Relaxed structures: Im-3m Li(111) on Fm-3m ThGe(100)

7 cells of Li(111) on 8 of ThGe(100), with [1-21] along [011]; the film is strained by +0.9% and −0.1% in the plane and −0.1% along its normal. The learned potential PET-MAD placed the film on the substrate, for up to three pairs of terminations. DFT then relaxed up to 6 Å on each side of the interface, with the rest of the substrate held and the rest of the film rigid, and the same atoms of each slab alone.

The interface (Ge32Li84Th32), relaxed in r2SCAN+rVV10:
148
Lattice="-8.5902 0 0 -4.2951 -17.1804 0 0 0 35.84" pbc="T T F"
Ge -8.583 -12.886 7.133
Ge -4.288 -12.886 7.133
Ge -8.583 -8.591 7.133
Ge -4.288 -8.591 7.133
Ge -8.583 -4.295 7.133
Ge -4.288 -4.295 7.133
Ge -8.583 0 7.133
Ge -4.288 0 7.133
Th -10.733 -15.032 7.301
Th -6.438 -15.032 7.301
Th -10.733 -10.737 7.301
Th -6.437 -10.737 7.301
Th -6.438 -6.442 7.301
Th -2.142 -6.442 7.301
Th -6.438 -2.147 7.301
Th -2.142 -2.147 7.301
Ge -10.74 -15.027 10.233
Ge -6.445 -15.027 10.233
Ge -10.74 -10.732 10.233
Ge -6.445 -10.732 10.233
Ge -6.445 -6.437 10.233
Ge -2.149 -6.437 10.233
Ge -6.445 -2.142 10.233
Ge -2.149 -2.142 10.233
Th -12.883 -17.176 10.252
Th -8.588 -17.176 10.252
Th -8.588 -12.881 10.252
Th -4.293 -12.881 10.252
Th -8.588 -8.586 10.252
Th -4.293 -8.586 10.252
Th -8.588 -4.291 10.252
Th -4.293 -4.291 10.252
Ge -8.586 -17.174 13.212
Ge -4.295 -17.174 13.231
Ge -8.583 -12.879 13.229
Ge -8.584 -8.59 13.226
Ge -4.294 -8.586 13.249
Ge -8.588 -4.295 13.234
Ge -4.292 -4.291 13.219
Th -10.737 -15.025 13.26
Th -6.437 -15.026 13.259
Ge -4.296 -12.88 13.264
Th -10.737 -10.734 13.262
Th -6.435 -10.734 13.266
Th -6.438 -6.439 13.261
Th -2.144 -6.441 13.261
Th -6.442 -2.145 13.255
Th -2.143 -2.146 13.256
Th -8.572 -17.174 16.071
Th -4.311 -17.17 16.109
Th -8.594 -12.885 16.098
Th -8.586 -8.582 16.096
Th -4.274 -8.594 16.137
Th -8.571 -4.297 16.114
Th -4.3 -4.306 16.088
Th -4.262 -12.877 16.164
Ge -10.723 -15.041 16.611
Ge -10.715 -10.731 16.634
Ge -2.129 -6.45 16.614
Ge -6.433 -2.116 16.583
Ge -2.136 -2.174 16.722
Ge -6.434 -15.033 16.771
Ge -6.431 -10.725 16.76
Ge -6.426 -6.417 16.764
Li -8.69 -15.053 18.444
Li -8.677 -10.738 18.426
Li -4.321 -2.162 18.388
Li -6.474 -12.876 18.491
Li -6.467 -8.497 18.458
Li -4.037 -6.424 18.536
Li -2.158 -4.471 18.511
Li -2.202 -0.101 18.512
Li -10.753 -17.125 18.55
Li -4.001 -15.029 18.634
Li -8.749 -6.505 18.57
Li -6.448 -3.908 18.584
Li -8.395 -2.122 18.566
Li -3.98 -10.706 18.663
Li -10.695 -8.515 18.904
Li -10.613 -12.875 19.048
Li -6.283 -6.102 19.764
Li -6.348 -15.157 19.983
Li -6.392 -10.566 19.959
Li -2.055 -2.397 20.017
Li -5.131 -0.984 20.655
Li -4.648 -12.842 20.839
Li -8.82 -4.858 20.847
Li -8.6 -0.275 20.784
Li -4.642 -8.229 20.865
Li -4.525 -3.804 20.874
Li -9.366 -10.338 20.997
Li -9.258 -15.332 21.053
Li -7.763 -12.804 21.378
Li -7.83 -7.966 21.394
Li -2.901 -5.86 21.42
Li -7.345 -2.767 21.627
Li -11.968 -15.162 21.758
Li -3.473 -10.492 21.776
Li -2.856 -0.279 21.801
Li -10.457 -12.789 22.702
Li -6.181 -5.566 22.692
Li -6.304 -10.374 22.796
Li -10.466 -8.037 22.788
Li -1.885 -3.002 22.781
Li -6.194 -15.039 22.855
Li -6.201 -0.4 23.035
Li -9.053 -15.241 23.811
Li -4.758 -12.786 23.811
Li -9.053 -10.332 23.811
Li -4.758 -7.878 23.811
Li -9.053 -5.423 23.811
Li -4.758 -2.969 23.811
Li -0.463 -0.514 23.811
Li -11.904 -15.242 24.681
Li -7.609 -12.787 24.681
Li -3.314 -10.333 24.681
Li -7.609 -7.878 24.681
Li -3.314 -5.424 24.681
Li -7.609 -2.97 24.681
Li -3.314 -0.515 24.681
Li -6.171 -15.241 25.811
Li -10.466 -12.786 25.811
Li -6.171 -10.332 25.811
Li -10.466 -7.878 25.811
Li -6.171 -5.423 25.811
Li -1.876 -2.969 25.811
Li -6.171 -0.515 25.811
Li -9.032 -15.243 26.841
Li -4.737 -12.789 26.841
Li -9.032 -10.335 26.841
Li -4.737 -7.88 26.841
Li -9.032 -5.426 26.841
Li -4.737 -2.972 26.841
Li -0.442 -0.517 26.841
Li -11.883 -15.238 27.496
Li -7.588 -12.783 27.496
Li -3.292 -10.329 27.496
Li -7.588 -7.875 27.496
Li -3.292 -5.42 27.496
Li -7.588 -2.966 27.496
Li -3.293 -0.512 27.496
Li -6.144 -15.239 28.826
Li -10.439 -12.785 28.826
Li -6.144 -10.331 28.826
Li -10.439 -7.876 28.826
Li -6.144 -5.422 28.826
Li -1.849 -2.967 28.826
Li -6.144 -0.513 28.826

The strained slab of Im-3m Li(111) alone (Li84), relaxed in r2SCAN+rVV10:
84
Lattice="-8.5902 0 0 -4.2951 -17.1804 0 0 0 25.6" pbc="T T F"
Li -9.085 -15.219 7.265
Li -4.75 -12.774 7.258
Li -9.047 -10.318 7.266
Li -4.782 -7.878 7.265
Li -9.034 -5.42 7.261
Li -4.81 -2.951 7.269
Li -0.443 -0.506 7.27
Li -7.605 -12.78 8.541
Li -3.309 -10.326 8.546
Li -3.318 -5.41 8.518
Li -3.323 -0.503 8.526
Li -11.921 -15.219 8.562
Li -7.619 -7.873 8.568
Li -7.643 -2.967 8.579
Li -6.177 -15.237 9.213
Li -10.457 -12.777 9.21
Li -6.163 -10.327 9.21
Li -10.476 -7.866 9.209
Li -6.17 -5.417 9.207
Li -1.899 -2.962 9.217
Li -6.179 -0.504 9.206
Li -9.03 -15.232 10.297
Li -4.728 -12.785 10.293
Li -9.025 -10.324 10.298
Li -4.734 -7.869 10.293
Li -9.029 -5.42 10.293
Li -4.747 -2.964 10.297
Li -0.449 -0.51 10.301
Li -11.88 -15.242 11.377
Li -7.576 -12.785 11.366
Li -3.293 -10.331 11.369
Li -7.58 -7.875 11.379
Li -3.292 -5.415 11.354
Li -7.592 -2.96 11.385
Li -3.295 -0.516 11.355
Li -6.145 -15.244 12.258
Li -10.432 -12.792 12.252
Li -6.142 -10.33 12.255
Li -10.439 -7.878 12.252
Li -6.14 -5.413 12.253
Li -1.848 -2.969 12.255
Li -6.139 -0.516 12.26
Li -8.992 -15.243 13.327
Li -4.697 -12.788 13.327
Li -8.992 -10.334 13.327
Li -4.697 -7.88 13.327
Li -8.992 -5.425 13.327
Li -4.697 -2.971 13.327
Li -0.402 -0.516 13.327
Li -11.843 -15.243 14.197
Li -7.548 -12.789 14.197
Li -3.253 -10.335 14.197
Li -7.548 -7.88 14.197
Li -3.253 -5.426 14.197
Li -7.548 -2.972 14.197
Li -3.253 -0.517 14.197
Li -6.11 -15.243 15.327
Li -10.405 -12.788 15.327
Li -6.11 -10.334 15.327
Li -10.405 -7.88 15.327
Li -6.11 -5.425 15.327
Li -1.815 -2.971 15.327
Li -6.11 -0.517 15.327
Li -8.971 -15.245 16.357
Li -4.676 -12.791 16.357
Li -8.971 -10.337 16.357
Li -4.676 -7.882 16.357
Li -8.971 -5.428 16.357
Li -4.676 -2.974 16.357
Li -0.381 -0.519 16.357
Li -11.822 -15.24 17.012
Li -7.527 -12.785 17.012
Li -3.231 -10.331 17.012
Li -7.527 -7.877 17.012
Li -3.231 -5.422 17.012
Li -7.527 -2.968 17.012
Li -3.231 -0.514 17.012
Li -6.083 -15.241 18.342
Li -10.378 -12.787 18.342
Li -6.083 -10.332 18.342
Li -10.378 -7.878 18.342
Li -6.083 -5.424 18.342
Li -1.788 -2.97 18.342
Li -6.083 -0.515 18.342
